Relaxed structures: Fm-3m CoSi2(110) on Pnma Ca3AsN(100)

3 cells of CoSi2(110) on 1 of Ca3AsN(100), with [1-1-2] along [001]; the film is strained by +3.3% and +3.0% in the plane and −3.3% along its normal. The learned potential PET-MAD placed the film on the substrate, for up to three pairs of terminations. DFT then relaxed up to 6 Å on each side of the interface, with the rest of the substrate held and the rest of the film rigid, and the same atoms of each slab alone.

The interface (14 As, 42 Ca, 21 Co, 14 N and 42 Si atoms), relaxed in r2SCAN+rVV10:
133
Lattice="6.6993 0 0 0 9.4959 0 0 0 48" pbc="T T F"
Ca 5.583 0.003 6.535
Ca 1.184 4.774 6.621
Ca 3.209 2.331 7.714
N 3.094 4.74 7.749
Ca 3.469 7.116 7.748
N 3.674 9.48 7.679
As 0.074 2.322 7.942
As 0.004 7.115 7.967
Ca 5.177 4.609 9.136
Ca 1.653 9.379 9.341
Ca 4.991 0.146 9.545
Ca 1.873 4.861 9.727
As 3.349 2.382 11.037
Ca 0.226 2.372 11.121
N 6.664 4.745 11.125
Ca 6.502 7.112 11.082
N 0.008 9.489 11.14
As 3.325 7.176 11.157
Ca 4.825 0.17 12.569
Ca 4.825 4.578 12.569
Ca 1.475 4.918 12.968
Ca 1.475 9.326 12.968
N 3.35 0 14.441
As 6.693 2.374 14.355
N 3.35 4.748 14.441
Ca 3.583 7.122 14.412
Ca 3.116 2.374 14.471
As 0.006 7.122 14.527
Ca 5.224 0.17 15.914
Ca 5.224 4.578 15.914
Ca 1.874 4.918 16.313
Ca 1.874 9.326 16.313
As 3.356 2.374 17.701
N 0 0 17.787
Ca 0.234 2.374 17.816
N 0 4.748 17.787
Ca 6.466 7.122 17.757
As 3.343 7.122 17.872
Ca 4.825 0.17 19.259
Ca 4.825 4.578 19.259
Ca 1.475 4.918 19.659
Ca 1.475 9.326 19.659
As 6.693 2.374 21.046
N 3.35 0 21.132
N 3.35 4.748 21.132
Ca 3.583 7.122 21.102
Ca 3.116 2.374 21.161
As 0.006 7.122 21.217
Ca 5.224 0.17 22.605
Ca 5.224 4.578 22.605
Ca 1.874 4.918 23.004
Ca 1.874 9.326 23.004
Ca 0.198 2.382 24.326
As 3.352 2.339 24.388
Ca 6.519 7.122 24.432
N 0.026 0.043 24.458
N 0.014 4.712 24.45
As 3.354 7.122 24.525
Ca 4.919 4.465 25.98
Ca 5.067 0.224 26.139
Ca 1.618 0.152 26.204
Ca 1.484 4.672 26.361
As 6.621 7.137 27.299
As 6.622 2.401 27.499
Ca 3.497 7.123 27.539
N 3.476 4.753 28.03
N 3.184 9.44 28.119
Ca 3.382 2.343 28.637
Ca 5.724 5.262 29.23
Ca 1.007 8.744 29.331
Si 2.839 5.073 29.597
Si 3.821 9.125 29.697
Co 3.338 7.059 30.64
Co 5.528 0.711 30.721
Co 1.223 3.879 30.695
Si 1.03 1.652 30.852
Si 5.718 2.934 30.859
Si 5.362 7.92 30.947
Si 1.333 6.137 30.977
Co 2.266 0.661 32.452
Si 4.422 1.526 32.53
Si 2.304 3.048 32.524
Co 4.467 3.901 32.457
Si 6.669 4.665 32.513
Si 4.444 6.219 32.513
Co 6.695 7.033 32.452
Si 2.252 7.849 32.532
Si 0.055 9.393 32.517
Co 5.615 0.71 34.315
Si 1.123 1.499 34.295
Si 5.602 3.066 34.297
Co 1.109 3.852 34.315
Si 3.313 4.681 34.314
Si 1.156 6.226 34.331
Si 5.553 7.832 34.33
Si 3.408 9.38 34.317
Co 3.355 7.029 34.36
Co 2.243 0.7 36.149
Si 4.428 1.526 36.148
Si 2.29 3.038 36.148
Co 4.476 3.865 36.149
Si 6.661 4.691 36.148
Si 4.523 6.204 36.148
Co 0.01 7.03 36.149
Si 2.195 7.856 36.148
Si 0.057 9.369 36.148
Si 1.079 1.524 37.946
Si 5.637 3.039 37.947
Si 3.312 4.689 37.946
Si 1.171 6.204 37.947
Si 5.545 7.854 37.946
Si 3.404 9.37 37.947
Co 5.589 0.697 37.952
Co 1.123 3.862 37.952
Co 3.356 7.028 37.952
Co 2.239 0.698 39.786
Si 4.43 1.524 39.77
Si 2.285 3.041 39.77
Co 4.473 3.863 39.786
Si 6.663 4.689 39.77
Si 4.518 6.206 39.77
Co 0.006 7.029 39.786
Si 2.197 7.854 39.77
Si 0.052 9.372 39.77
Co 5.591 0.701 41.509
Si 1.009 1.578 41.481
Si 5.709 2.992 41.479
Co 1.125 3.866 41.509
Si 3.242 4.743 41.481
Si 1.243 6.157 41.479
Co 3.358 7.032 41.509
Si 5.475 7.908 41.481
Si 3.476 9.322 41.479

The strained slab of Fm-3m CoSi2(110) alone (21 Co and 42 Si atoms), relaxed in r2SCAN+rVV10:
63
Lattice="6.6993 0 0 0 9.4959 0 0 0 24" pbc="T T F"
Co 5.609 0.691 6.56
Si 1.048 1.553 6.621
Si 5.703 2.995 6.621
Co 1.143 3.856 6.56
Si 3.281 4.718 6.621
Si 1.237 6.16 6.621
Co 3.376 7.022 6.56
Si 5.515 7.883 6.621
Si 3.47 9.325 6.621
Co 2.259 0.691 8.329
Si 4.46 1.503 8.347
Si 2.292 3.044 8.347
Co 4.492 3.857 8.329
Si 6.693 4.668 8.347
Si 4.525 6.21 8.347
Co 0.026 7.022 8.329
Si 2.227 7.834 8.347
Si 0.058 9.375 8.347
Co 5.609 0.691 10.178
Si 1.1 1.508 10.176
Si 5.652 3.04 10.175
Co 1.143 3.856 10.178
Si 3.333 4.673 10.176
Si 1.186 6.205 10.175
Co 3.376 7.022 10.178
Si 5.566 7.838 10.176
Si 3.419 9.371 10.175
Co 2.26 0.692 12.002
Si 4.445 1.518 12.001
Si 2.307 3.03 12.001
Co 4.493 3.857 12.002
Si 6.678 4.683 12.001
Si 4.54 6.195 12.001
Co 0.027 7.022 12.002
Si 2.212 7.848 12.001
Si 0.074 9.361 12.001
Co 5.606 0.689 13.805
Si 1.096 1.515 13.799
Si 5.654 3.031 13.8
Co 1.14 3.854 13.805
Si 3.329 4.681 13.799
Si 1.188 6.196 13.8
Co 3.373 7.019 13.805
Si 5.562 7.846 13.799
Si 3.421 9.361 13.8
Co 2.257 0.69 15.639
Si 4.447 1.515 15.623
Si 2.302 3.033 15.623
Co 4.49 3.855 15.639
Si 6.68 4.681 15.623
Si 4.535 6.198 15.623
Co 0.024 7.02 15.639
Si 2.214 7.846 15.623
Si 0.069 9.363 15.623
Si 1.026 1.569 17.333
Si 5.726 2.983 17.332
Si 3.259 4.735 17.333
Si 1.26 6.149 17.332
Si 5.492 7.9 17.333
Si 3.493 9.314 17.332
Co 5.609 0.693 17.362
Co 1.142 3.858 17.362
Co 3.376 7.023 17.362

The interface (14 As, 42 Ca, 21 Co, 14 N and 42 Si atoms), relaxed in r2SCAN+rVV10:
133
Lattice="6.6993 0 0 0 9.4959 0 0 0 50.4" pbc="T T F"
Ca 1.332 4.791 7.61
Ca 1.332 9.459 7.608
Ca 3.675 7.122 8.721
Ca 3.407 2.374 8.802
N 3.221 4.778 8.765
N 3.221 9.465 8.764
As 0.198 2.375 8.905
As 0.127 7.126 8.979
Ca 5.29 0.105 10.115
Ca 5.29 4.642 10.116
Ca 1.936 4.881 10.726
Ca 1.935 9.361 10.724
As 3.398 2.375 12.022
Ca 0.187 2.374 12.091
N 6.686 4.754 12.101
Ca 6.471 7.122 12.092
N 6.686 9.49 12.101
As 3.365 7.123 12.216
Ca 4.825 0.17 13.55
Ca 4.825 4.578 13.55
Ca 1.475 4.918 13.949
Ca 1.475 9.326 13.949
As 6.693 2.374 15.336
N 3.35 0 15.422
N 3.35 4.748 15.422
Ca 3.583 7.122 15.393
Ca 3.116 2.374 15.451
As 0.006 7.122 15.508
Ca 5.224 0.17 16.895
Ca 5.224 4.578 16.895
Ca 1.874 4.918 17.294
Ca 1.874 9.326 17.294
As 3.356 2.374 18.681
Ca 6.466 7.122 18.738
N 0 0 18.767
Ca 0.234 2.374 18.796
N 0 4.748 18.767
As 3.343 7.122 18.853
Ca 4.825 0.17 20.24
Ca 4.825 4.578 20.24
Ca 1.475 4.918 20.639
Ca 1.475 9.326 20.639
As 6.693 2.374 22.027
N 3.35 0 22.112
Ca 3.116 2.374 22.142
N 3.35 4.748 22.112
Ca 3.583 7.122 22.083
As 0.006 7.122 22.198
Ca 5.224 0.17 23.585
Ca 5.224 4.578 23.585
Ca 1.874 4.918 23.984
Ca 1.874 9.326 23.984
As 3.35 2.341 25.191
Ca 6.45 7.123 25.361
Ca 0.28 2.368 25.458
N 6.684 4.772 25.497
As 3.33 7.111 25.525
N 0.006 9.463 25.487
Ca 4.648 4.47 26.768
Ca 4.748 0.243 26.878
Ca 1.418 4.919 27.472
Ca 1.452 9.346 27.479
As 6.611 2.334 28.424
N 3.425 4.695 28.714
N 3.478 0.006 28.769
Ca 2.843 2.376 29.202
Ca 3.289 7.124 29.236
As 0.168 7.21 29.359
Ca 5.424 4.585 29.8
Ca 5.334 0.244 30.125
Co 0.762 8.038 31.833
Si 5.215 7.204 32.041
Si 2.978 8.837 31.971
Si 0.998 0.858 32.051
Co 3.098 1.7 32.067
Si 3.134 3.994 32.086
Si 0.61 5.807 32.113
Si 5.16 2.626 32.188
Co 5.232 4.913 32.377
Co 1.879 4.919 33.738
Co 6.439 1.648 33.777
Si 1.908 2.52 33.815
Si 1.891 7.311 33.755
Si 6.36 8.811 33.753
Si 4.209 0.894 33.86
Si 6.51 3.951 33.901
Si 3.968 5.831 33.924
Co 4.112 8.106 33.878
Si 5.235 2.506 35.633
Si 3.043 4.087 35.627
Co 5.255 4.875 35.577
Si 0.764 5.709 35.637
Co 0.787 8.045 35.629
Si 0.834 0.896 35.651
Co 3.026 1.746 35.652
Si 5.314 7.244 35.654
Si 2.952 8.898 35.668
Si 4.19 0.9 37.462
Co 6.376 1.727 37.463
Si 1.862 2.554 37.462
Si 6.423 4.066 37.462
Co 1.91 4.893 37.463
Si 4.095 5.719 37.462
Si 1.957 7.231 37.462
Co 4.143 8.058 37.463
Si 6.328 8.884 37.462
Si 0.838 0.901 39.261
Co 3.023 1.725 39.265
Si 5.212 2.551 39.26
Si 3.071 4.066 39.261
Co 5.256 4.89 39.265
Si 0.746 5.716 39.26
Si 5.304 7.232 39.261
Co 0.79 8.055 39.265
Si 2.979 8.882 39.26
Si 4.185 0.903 41.084
Co 6.373 1.726 41.099
Si 1.864 2.551 41.084
Si 6.418 4.069 41.084
Co 1.907 4.891 41.099
Si 4.097 5.716 41.084
Si 1.952 7.234 41.084
Co 4.14 8.056 41.099
Si 6.33 8.882 41.084
Si 0.91 0.854 42.793
Co 3.025 1.728 42.823
Si 5.142 2.605 42.794
Si 3.143 4.019 42.793
Co 5.258 4.894 42.823
Si 0.676 5.771 42.794
Si 5.376 7.184 42.793
Co 0.792 8.059 42.823
Si 2.909 8.936 42.794
